Relaxed structures from a DFT study of Ti on Si's site at the Si core of the Frank partial of vacancy type in SiC (P63mc)

They can include metastable forms and reference structures, such as a clean host or a free molecule. Learned potentials proposed many of the starting structures, and made any amorphous part.

The defect in the dipole's cell (C360Si359Ti, charge -1, net moment 1 μB), relaxed in r2SCAN:
720
Lattice="15.9459 -19.0004 0.0069 16.0182 19.0004 0.1043 0 0 12.3107" pbc="T T T"
Si 19.473 -8.431 0.048
C 14.191 -6.488 0.048
C 21.254 -8.99 0.053
Si 24.797 -8.021 0.069
C 19.477 -6.545 0.068
C 24.798 -6.147 0.07
Si 15.977 -5.93 0.065
Si 21.232 -5.858 0.071
C 16.021 -4.06 0.098
C 21.241 -3.998 0.085
C 10.704 -3.709 0.065
Si 17.785 -3.438 0.102
Si 12.543 -3.336 0.099
C 17.853 -1.566 0.135
Si 16.119 -0.935 0.15
Si 21.297 -0.918 0.094
C 8.987 2.868 0.117
C 19.488 3.417 0.139
Si 21.257 3.96 0.13
Si 16.029 4.056 0.144
C 10.689 5.609 0.114
Si 7.12 5.752 0.066
C 21.281 5.83 0.104
C 16.009 5.931 0.117
Si 12.457 6.381 0.115
Si 17.773 6.567 0.109
C 7.13 7.66 0.065
C 12.467 8.26 0.095
C 17.769 8.46 0.088
Si 10.659 8.693 0.086
Si 15.993 9.078 0.089
C 10.662 10.575 0.068
C 12.682 -1.511 0.179
Si 10.973 -0.869 0.23
C 16.111 0.93 0.178
C 21.228 0.907 0.219
Si 19.514 1.544 0.179
Si 14.38 1.551 0.198
C 14.289 3.412 0.156
Si 10.731 3.75 0.15
C 11.036 0.92 0.288
Si 9.217 1.026 0.395
Si 6.355 0.23 1.224
C 4.495 -0.358 1.347
C 7.995 -3.32 1.407
C 2.631 -2.903 1.448
Si 4.457 -2.307 1.42
Si 0.799 0.325 1.433
C 25.452 0.505 1.422
C 16.795 -16.75 1.475
C 18.625 -14.197 1.522
C 13.254 -14.02 1.507
Si 15.045 -13.478 1.517
Si 20.411 -13.514 1.548
C 15.05 -11.562 1.544
C 9.732 -11.106 1.521
Si 13.29 -10.822 1.538
C 7.945 -8.394 1.503
Si 11.513 -8.15 1.539
C 6.164 -5.679 1.478
Si 7.968 -5.228 1.463
Si 27.275 0.563 1.515
C 6.351 2.287 1.48
Si 2.671 2.88 1.472
C 20.405 -11.584 1.574
Si 18.611 -10.993 1.562
C 18.598 -9.094 1.58
C 13.266 -8.93 1.555
C 23.925 -8.738 1.602
Si 16.829 -8.455 1.576
Si 22.121 -8.291 1.595
C 16.839 -6.567 1.601
C 22.12 -6.42 1.609
C 11.516 -6.267 1.556
Si 18.606 -5.935 1.61
Si 13.335 -5.833 1.589
Si 23.865 -5.659 1.603
C 18.636 -4.065 1.635
C 13.39 -3.984 1.634
C 23.838 -3.817 1.604
Si 15.175 -3.418 1.643
Si 20.389 -3.404 1.636
Si 9.813 -3.012 1.607
Si 25.506 -2.87 1.604
C 29.119 -2.928 1.577
Ti 23.969 -0.872 1.567
C 30.914 -0.302 1.551
C 27.425 2.557 1.578
Si 29.221 3.049 1.585
Si 8.037 3.312 1.631
Si 23.891 3.769 1.585
C 8.031 5.223 1.617
C 23.939 5.625 1.6
Si 25.758 5.992 1.608
Si 9.778 6.104 1.644
Si 20.421 6.492 1.638
C 9.798 7.989 1.627
Si 7.983 8.384 1.605
C 15.123 8.425 1.632
C 20.42 8.38 1.62
Si 23.996 8.713 1.612
Si 13.329 8.948 1.63
Si 18.658 9.071 1.623
C 13.319 10.848 1.609
C 18.644 10.971 1.607
Si 11.51 11.315 1.604
Si 22.203 11.408 1.603
Si 16.86 11.632 1.605
C 11.498 13.229 1.593
C 16.844 13.555 1.587
Si 13.22 14.098 1.587
Si 18.64 14.171 1.579
Si 14.979 16.759 1.563
C 15.264 -1.554 1.688
C 20.47 -1.546 1.668
Si 13.54 -0.915 1.716
Si 18.715 -0.939 1.678
C 13.558 0.927 1.748
C 18.682 0.925 1.722
Si 16.95 1.56 1.715
C 11.676 3.324 1.701
C 22.112 3.309 1.667
C 16.892 3.438 1.684
Si 13.407 3.993 1.69
Si 18.643 4.049 1.676
C 13.37 5.845 1.658
C 18.642 5.926 1.65
Si 15.126 6.538 1.653
C 9.944 -1.179 1.798
Si 22.181 1.438 1.772
Si 11.821 1.509 1.802
C 8.759 -0.069 2.044
C 7.28 -0.561 2.611
Si 7.178 -2.513 2.901
Si 3.57 0.306 2.921
Si 24.627 1.227 2.937
C 14.065 -16.684 3.016
Si 15.887 -16.094 3.021
Si 12.391 -13.296 3.05
Si 8.846 -7.855 3.042
C 8.83 -5.954 3.02
Si 5.312 -4.952 3.009
C 5.345 -3.006 2.97
C 1.728 -0.324 2.961
C 3.593 2.239 3.002
Si 5.407 2.91 3.028
C 15.925 -14.167 3.051
Si 17.72 -13.552 3.065
C 17.722 -11.634 3.094
C 12.388 -11.383 3.073
Si 15.947 -10.966 3.089
Si 21.267 -10.878 3.121
Si 10.638 -10.575 3.063
C 15.936 -9.072 3.109
C 21.253 -8.99 3.128
C 10.6 -8.681 3.072
Si 14.178 -8.366 3.101
Si 19.473 -8.432 3.125
Si 24.798 -8.022 3.137
C 14.191 -6.488 3.126
C 19.476 -6.547 3.146
C 24.799 -6.149 3.134
Si 15.978 -5.93 3.143
Si 10.657 -5.574 3.094
Si 26.521 -5.24 3.135
C 10.703 -3.709 3.142
C 26.501 -3.315 3.137
Si 28.171 -2.319 3.115
C 28.116 -0.258 3.076
Si 29.987 0.36 3.094
C 24.714 3.071 3.108
Si 26.568 3.321 3.118
C 5.388 4.874 3.08
C 26.61 5.246 3.146
Si 7.12 5.752 3.143
Si 23.081 6.312 3.143
C 7.13 7.66 3.141
C 23.079 8.192 3.149
C 10.662 10.574 3.144
C 21.305 10.839 3.144
C 15.976 10.981 3.148
Si 14.176 11.557 3.144
Si 19.54 11.581 3.142
C 14.15 13.497 3.128
C 19.529 13.503 3.122
Si 15.931 14.189 3.123
C 15.91 16.118 3.104
Si 17.731 16.751 3.09
Si 21.231 -5.86 3.151
C 16.021 -4.06 3.176
C 21.238 -4.003 3.172
Si 17.786 -3.438 3.181
Si 12.542 -3.337 3.176
Si 22.971 -3.299 3.163
C 17.855 -1.566 3.216
Si 16.12 -0.935 3.227
Si 21.304 -0.921 3.247
C 8.987 2.867 3.195
C 14.29 3.412 3.233
C 19.494 3.415 3.216
Si 10.731 3.75 3.228
Si 21.263 3.956 3.203
Si 16.031 4.056 3.22
C 10.689 5.609 3.191
C 21.283 5.828 3.174
C 16.01 5.93 3.194
Si 12.457 6.381 3.193
Si 17.773 6.566 3.186
C 12.468 8.259 3.172
C 17.769 8.46 3.165
Si 10.659 8.692 3.163
Si 21.325 8.945 3.155
Si 15.993 9.078 3.166
C 12.681 -1.511 3.257
C 23.042 -1.459 3.274
Si 10.973 -0.869 3.307
C 16.114 0.93 3.255
C 21.278 0.912 3.321
Si 19.541 1.544 3.264
Si 14.382 1.551 3.275
C 11.036 0.92 3.366
Si 9.217 1.026 3.472
Si 6.355 0.23 4.301
C 4.495 -0.358 4.426
Si 7.968 -5.228 4.541
C 7.995 -3.321 4.484
C 2.631 -2.904 4.526
Si 4.457 -2.308 4.498
Si 0.799 0.324 4.513
C 25.325 0.432 4.522
C 16.795 -16.751 4.554
C 18.625 -14.198 4.6
C 13.242 -14.036 4.584
Si 15.038 -13.486 4.594
Si 20.411 -13.515 4.626
C 15.046 -11.568 4.621
C 9.733 -11.104 4.599
Si 18.611 -10.993 4.64
Si 13.288 -10.823 4.616
C 13.266 -8.931 4.633
C 7.945 -8.394 4.58
Si 11.513 -8.15 4.617
C 11.515 -6.267 4.634
C 6.164 -5.679 4.555
C 30.914 -0.304 4.634
Si 27.227 0.52 4.6
C 6.351 2.287 4.557
Si 2.671 2.879 4.551
Si 14.979 16.757 4.643
C 20.405 -11.585 4.651
C 18.598 -9.095 4.658
C 23.927 -8.739 4.677
Si 16.829 -8.455 4.654
Si 22.119 -8.3 4.673
C 16.839 -6.568 4.679
C 22.117 -6.435 4.686
Si 18.605 -5.936 4.688
Si 13.335 -5.833 4.667
Si 23.867 -5.706 4.682
C 18.633 -4.066 4.716
C 13.39 -3.984 4.711
C 23.846 -3.895 4.685
Si 15.174 -3.418 4.721
Si 20.382 -3.403 4.718
Si 9.813 -3.012 4.685
Si 25.493 -2.966 4.675
C 29.12 -2.93 4.657
Si 24.209 -1.098 4.661
C 27.383 2.519 4.655
Si 29.201 3.027 4.662
Si 8.037 3.312 4.708
Si 23.887 3.78 4.664
C 8.031 5.223 4.694
C 23.94 5.633 4.673
C 13.371 5.844 4.735
C 18.643 5.926 4.727
Si 25.759 5.995 4.686
Si 9.778 6.103 4.721
Si 15.126 6.538 4.73
Si 20.421 6.492 4.712
C 9.799 7.987 4.705
Si 7.984 8.383 4.682
C 15.124 8.424 4.709
C 20.421 8.38 4.696
Si 23.996 8.714 4.689
Si 13.33 8.947 4.707
Si 18.659 9.07 4.7
C 13.32 10.846 4.687
C 18.644 10.971 4.684
Si 11.511 11.31 4.681
Si 22.203 11.408 4.68
Si 16.86 11.632 4.683
C 11.496 13.223 4.669
C 16.844 13.554 4.665
Si 13.219 14.094 4.665
Si 18.64 14.171 4.657
C 15.263 -1.554 4.764
C 20.439 -1.546 4.771
Si 13.539 -0.915 4.793
Si 18.701 -0.937 4.766
C 13.558 0.927 4.824
C 18.685 0.928 4.798
Si 16.952 1.562 4.79
C 11.676 3.324 4.778
C 22.101 3.343 4.752
C 16.893 3.439 4.761
Si 13.407 3.993 4.767
Si 18.644 4.048 4.752
C 9.943 -1.179 4.875
Si 11.821 1.509 4.878
Si 22.183 1.49 4.906
C 8.758 -0.069 5.121
C 7.28 -0.561 5.689
C 5.346 -3.006 6.047
Si 7.178 -2.513 5.978
C 1.728 -0.325 6.04
Si 3.57 0.305 5.999
Si 24.492 1.258 5.976
C 14.052 -16.692 6.094
Si 15.881 -16.098 6.098
C 15.92 -14.171 6.129
Si 17.718 -13.555 6.142
Si 12.386 -13.301 6.128
Si 10.638 -10.575 6.141
C 10.6 -8.681 6.15
Si 8.846 -7.856 6.119
C 8.83 -5.954 6.097
Si 5.312 -4.952 6.087
C 3.593 2.238 6.08
Si 5.407 2.91 6.106
C 17.721 -11.635 6.172
C 12.387 -11.385 6.151
Si 15.945 -10.969 6.166
Si 21.267 -10.881 6.199
C 15.935 -9.074 6.186
C 21.253 -8.994 6.207
Si 14.177 -8.367 6.179
Si 19.474 -8.432 6.203
Si 24.801 -8.036 6.22
C 14.191 -6.489 6.204
C 19.479 -6.546 6.224
C 24.803 -6.169 6.219
Si 15.977 -5.93 6.221
Si 21.235 -5.862 6.227
Si 10.657 -5.574 6.172
Si 26.522 -5.257 6.216
C 21.248 -3.999 6.246
C 10.703 -3.709 6.22
Si 22.991 -3.313 6.221
C 26.495 -3.33 6.213
Si 28.165 -2.33 6.192
C 23.146 -1.421 6.223
C 28.087 -0.272 6.155
Si 29.974 0.354 6.172
C 24.707 3.085 6.188
Si 26.551 3.317 6.201
C 5.387 4.874 6.158
C 26.608 5.243 6.222
Si 7.12 5.751 6.221
Si 23.08 6.315 6.221
C 7.13 7.659 6.219
C 23.079 8.194 6.226
C 17.77 8.46 6.243
Si 10.662 8.688 6.241
Si 21.324 8.945 6.232
Si 15.994 9.078 6.244
C 10.666 10.567 6.222
C 21.305 10.839 6.221
C 15.976 10.981 6.225
Si 14.176 11.556 6.222
Si 19.54 11.581 6.219
C 14.15 13.495 6.206
C 19.529 13.503 6.199
Si 15.931 14.188 6.201
C 15.91 16.116 6.183
Si 17.731 16.75 6.168
C 16.019 -4.061 6.255
Si 17.782 -3.438 6.259
Si 12.541 -3.337 6.254
C 17.844 -1.566 6.297
C 12.68 -1.511 6.333
Si 16.113 -0.935 6.307
Si 21.343 -0.916 6.296
C 16.111 0.931 6.329
Si 19.532 1.545 6.346
C 8.987 2.868 6.272
C 14.289 3.412 6.31
C 19.491 3.417 6.295
Si 10.731 3.75 6.305
Si 21.254 3.974 6.287
Si 16.03 4.056 6.297
C 10.689 5.609 6.268
C 21.28 5.839 6.255
C 16.01 5.93 6.271
Si 12.459 6.379 6.27
Si 17.773 6.567 6.263
C 12.47 8.257 6.25
Si 10.972 -0.868 6.384
C 11.035 0.92 6.443
C 21.264 0.913 6.409
Si 14.38 1.552 6.351
Si 9.216 1.026 6.549
Si 6.355 0.229 7.379
C 4.496 -0.358 7.503
C 16.791 -16.753 7.631
C 6.164 -5.68 7.633
Si 7.968 -5.229 7.618
C 7.995 -3.321 7.562
C 2.631 -2.904 7.604
Si 4.458 -2.308 7.576
Si 0.796 0.323 7.589
C 25.26 0.459 7.574
C 6.351 2.287 7.635
Si 2.669 2.878 7.628
C 18.623 -14.199 7.677
C 13.239 -14.039 7.662
Si 15.035 -13.489 7.672
Si 20.41 -13.516 7.704
C 15.045 -11.57 7.699
C 20.404 -11.586 7.73
C 9.733 -11.105 7.677
Si 18.61 -10.994 7.717
Si 13.287 -10.825 7.694
C 18.599 -9.095 7.736
C 13.265 -8.932 7.71
Si 16.829 -8.456 7.732
C 7.945 -8.394 7.658
Si 11.512 -8.151 7.695
C 11.515 -6.268 7.711
Si 13.334 -5.833 7.745
C 29.116 -2.934 7.734
Si 24.217 -1.097 7.716
C 30.906 -0.307 7.709
Si 27.188 0.525 7.671
C 27.374 2.517 7.733
Si 29.192 3.023 7.741
Si 23.882 3.783 7.745
C 11.497 13.219 7.75
C 16.844 13.554 7.742
Si 13.219 14.092 7.743
Si 18.64 14.17 7.734
Si 14.976 16.755 7.72
C 23.926 -8.745 7.757
Si 22.12 -8.302 7.751
C 16.84 -6.568 7.756
C 22.117 -6.436 7.764
Si 18.607 -5.936 7.765
Si 23.867 -5.708 7.758
C 18.637 -4.065 7.79
C 13.388 -3.984 7.789
C 23.844 -3.893 7.758
Si 15.171 -3.418 7.798
Si 20.389 -3.404 7.79
Si 9.813 -3.012 7.763
Si 25.494 -2.968 7.754
C 15.256 -1.554 7.841
C 20.469 -1.547 7.822
Si 18.713 -0.938 7.832
Si 8.038 3.312 7.786
C 16.89 3.439 7.839
C 22.093 3.35 7.83
Si 13.407 3.992 7.844
Si 18.641 4.05 7.831
C 8.031 5.222 7.772
C 23.937 5.636 7.752
C 13.371 5.844 7.813
C 18.642 5.928 7.805
Si 25.757 5.994 7.764
Si 9.779 6.102 7.8
Si 15.127 6.537 7.807
Si 20.42 6.497 7.793
C 9.8 7.986 7.783
Si 7.984 8.379 7.761
C 15.124 8.424 7.787
C 20.42 8.383 7.775
Si 23.996 8.713 7.767
Si 13.331 8.945 7.785
Si 18.658 9.072 7.778
C 13.321 10.844 7.765
C 18.643 10.972 7.762
Si 11.511 11.306 7.76
Si 22.202 11.408 7.758
Si 16.86 11.631 7.76
Si 13.535 -0.914 7.87
C 13.556 0.928 7.9
C 18.673 0.926 7.873
Si 16.944 1.561 7.866
C 11.675 3.324 7.856
C 9.943 -1.179 7.953
Si 11.82 1.509 7.956
Si 22.158 1.498 7.993
C 8.759 -0.069 8.199
C 7.28 -0.561 8.766
C 5.346 -3.006 9.125
Si 7.178 -2.513 9.056
C 1.728 -0.325 9.115
Si 3.57 0.305 9.075
Si 24.458 1.263 9.079
C 14.05 -16.692 9.17
Si 15.879 -16.098 9.175
C 15.92 -14.172 9.206
Si 17.717 -13.555 9.22
Si 12.385 -13.302 9.206
C 17.72 -11.636 9.249
C 12.386 -11.386 9.228
Si 15.945 -10.969 9.243
Si 10.638 -10.575 9.219
C 10.6 -8.682 9.228
Si 8.846 -7.856 9.197
C 8.83 -5.954 9.175
Si 10.657 -5.574 9.25
Si 5.312 -4.952 9.164
C 28.071 -0.271 9.225
Si 29.967 0.354 9.245
C 3.593 2.238 9.157
Si 5.407 2.91 9.183
C 5.388 4.874 9.235
Si 17.731 16.749 9.245
Si 21.267 -10.881 9.277
C 15.935 -9.074 9.263
C 21.253 -8.994 9.285
Si 14.177 -8.367 9.256
Si 19.474 -8.432 9.28
Si 24.801 -8.035 9.298
C 14.191 -6.489 9.281
C 19.479 -6.546 9.301
C 24.802 -6.168 9.297
Si 15.977 -5.93 9.297
Si 21.235 -5.862 9.305
Si 26.521 -5.256 9.296
C 16.019 -4.061 9.33
C 21.247 -3.999 9.321
C 10.703 -3.709 9.298
Si 17.782 -3.438 9.333
Si 12.541 -3.336 9.332
Si 22.989 -3.31 9.294
C 26.493 -3.33 9.291
Si 28.161 -2.329 9.269
C 23.14 -1.418 9.251
C 24.704 3.088 9.266
Si 26.546 3.314 9.281
C 26.607 5.242 9.3
C 10.689 5.609 9.347
Si 7.12 5.751 9.299
C 21.278 5.841 9.334
C 16.01 5.931 9.35
Si 23.079 6.314 9.302
Si 12.459 6.379 9.348
Si 17.773 6.567 9.342
C 7.13 7.659 9.298
C 23.079 8.194 9.305
C 12.47 8.257 9.328
C 17.77 8.461 9.321
Si 10.662 8.688 9.319
Si 21.324 8.945 9.312
Si 15.993 9.078 9.322
C 10.666 10.568 9.301
C 21.305 10.839 9.3
C 15.976 10.981 9.303
Si 14.176 11.556 9.3
Si 19.54 11.581 9.297
C 14.15 13.495 9.284
C 19.529 13.503 9.277
Si 15.931 14.188 9.278
C 15.91 16.116 9.259
C 17.843 -1.567 9.361
C 12.68 -1.511 9.413
Si 16.112 -0.934 9.378
Si 21.337 -0.915 9.361
C 16.106 0.931 9.406
Si 19.514 1.545 9.421
Si 14.377 1.552 9.428
C 8.987 2.868 9.35
C 14.288 3.412 9.388
C 19.487 3.418 9.373
Si 10.731 3.75 9.383
Si 21.25 3.976 9.366
Si 16.029 4.057 9.375
Si 10.972 -0.868 9.463
C 11.036 0.92 9.521
C 21.231 0.91 9.477
Si 9.217 1.026 9.628
Si 6.355 0.23 10.456
C 7.995 -3.321 10.64
C 4.496 -0.358 10.58
C 25.273 0.453 10.647
C 16.794 -16.751 10.706
C 13.24 -14.037 10.74
C 7.945 -8.394 10.736
C 6.164 -5.679 10.711
Si 7.968 -5.228 10.696
C 2.631 -2.904 10.681
Si 4.458 -2.308 10.653
Si 0.798 0.324 10.664
C 6.351 2.287 10.713
Si 2.671 2.879 10.704
C 18.624 -14.198 10.754
Si 15.037 -13.488 10.75
Si 20.411 -13.515 10.781
C 15.046 -11.569 10.777
C 20.405 -11.585 10.807
C 9.733 -11.105 10.754
Si 18.611 -10.993 10.795
Si 13.288 -10.823 10.771
C 18.598 -9.095 10.813
C 13.266 -8.931 10.788
C 23.927 -8.739 10.838
Si 16.829 -8.456 10.808
Si 22.119 -8.299 10.829
Si 11.512 -8.15 10.772
C 16.839 -6.568 10.833
C 22.117 -6.434 10.842
C 11.515 -6.267 10.789
Si 18.605 -5.937 10.842
Si 13.335 -5.833 10.822
Si 23.867 -5.703 10.835
C 23.846 -3.891 10.831
Si 9.813 -3.012 10.84
Si 25.49 -2.957 10.832
C 29.117 -2.93 10.81
Si 24.201 -1.087 10.765
C 30.912 -0.304 10.78
Si 27.194 0.524 10.755
C 27.377 2.517 10.811
Si 29.195 3.024 10.82
Si 23.883 3.774 10.825
C 23.938 5.631 10.833
Si 25.757 5.993 10.843
Si 7.984 8.383 10.84
Si 23.996 8.713 10.845
C 13.319 10.846 10.843
C 18.643 10.971 10.84
Si 11.51 11.311 10.839
Si 22.203 11.408 10.836
Si 16.86 11.632 10.838
C 11.495 13.225 10.83
C 16.844 13.554 10.82
Si 13.218 14.095 10.821
Si 18.64 14.171 10.812
Si 14.977 16.756 10.795
C 18.632 -4.067 10.866
C 13.39 -3.983 10.866
Si 15.174 -3.418 10.876
Si 20.381 -3.405 10.863
C 15.263 -1.554 10.92
C 20.433 -1.551 10.875
Si 13.539 -0.914 10.949
Si 18.695 -0.937 10.9
C 18.661 0.926 10.949
Si 16.938 1.562 10.944
Si 8.038 3.312 10.864
C 11.675 3.324 10.934
C 22.095 3.344 10.902
C 16.888 3.44 10.917
Si 13.407 3.993 10.923
Si 18.64 4.051 10.909
C 8.031 5.223 10.85
C 13.371 5.844 10.892
C 18.641 5.928 10.884
Si 9.778 6.103 10.877
Si 15.126 6.538 10.886
Si 20.42 6.494 10.873
C 9.799 7.987 10.861
C 15.123 8.424 10.865
C 20.42 8.381 10.855
Si 13.33 8.947 10.863
Si 18.658 9.071 10.857
C 9.943 -1.179 11.031
C 13.558 0.928 10.98
Si 11.821 1.509 11.034
Si 22.163 1.485 11.029
C 8.759 -0.069 11.277
C 7.28 -0.561 11.844
Si 7.178 -2.513 12.134
C 14.063 -16.685 12.246
Si 5.312 -4.952 12.242
C 5.346 -3.006 12.203
C 23.048 -1.447 12.201
C 1.727 -0.324 12.193
Si 3.57 0.306 12.153
Si 24.51 1.235 12.181
C 3.593 2.239 12.235
Si 15.886 -16.095 12.251
C 15.924 -14.168 12.284
Si 17.72 -13.553 12.297
Si 12.388 -13.297 12.283
C 17.722 -11.634 12.327
C 12.388 -11.383 12.306
Si 15.947 -10.966 12.32
Si 10.638 -10.575 12.296
C 15.936 -9.072 12.34
C 10.6 -8.681 12.305
Si 14.177 -8.366 12.333
Si 8.846 -7.856 12.275
C 8.83 -5.954 12.253
Si 10.657 -5.574 12.327
Si 28.168 -2.317 12.346
C 28.111 -0.262 12.298
Si 29.984 0.358 12.318
Si 5.407 2.91 12.26
C 24.713 3.076 12.348
C 5.388 4.874 12.313
C 15.91 16.118 12.336
Si 17.731 16.75 12.322
Si 21.267 -10.878 12.355
Si 26.519 -5.236 12.377
Si 22.976 -3.293 12.354
C 26.496 -3.309 12.368
Si 26.558 3.316 12.362
C 26.61 5.245 12.377
Si 23.08 6.31 12.38
C 23.079 8.191 12.383
Si 21.324 8.945 12.39
C 21.305 10.839 12.377
C 15.976 10.982 12.381
Si 14.176 11.558 12.378
Si 19.54 11.581 12.375
C 14.15 13.498 12.361
C 19.529 13.503 12.355
Si 15.931 14.189 12.356
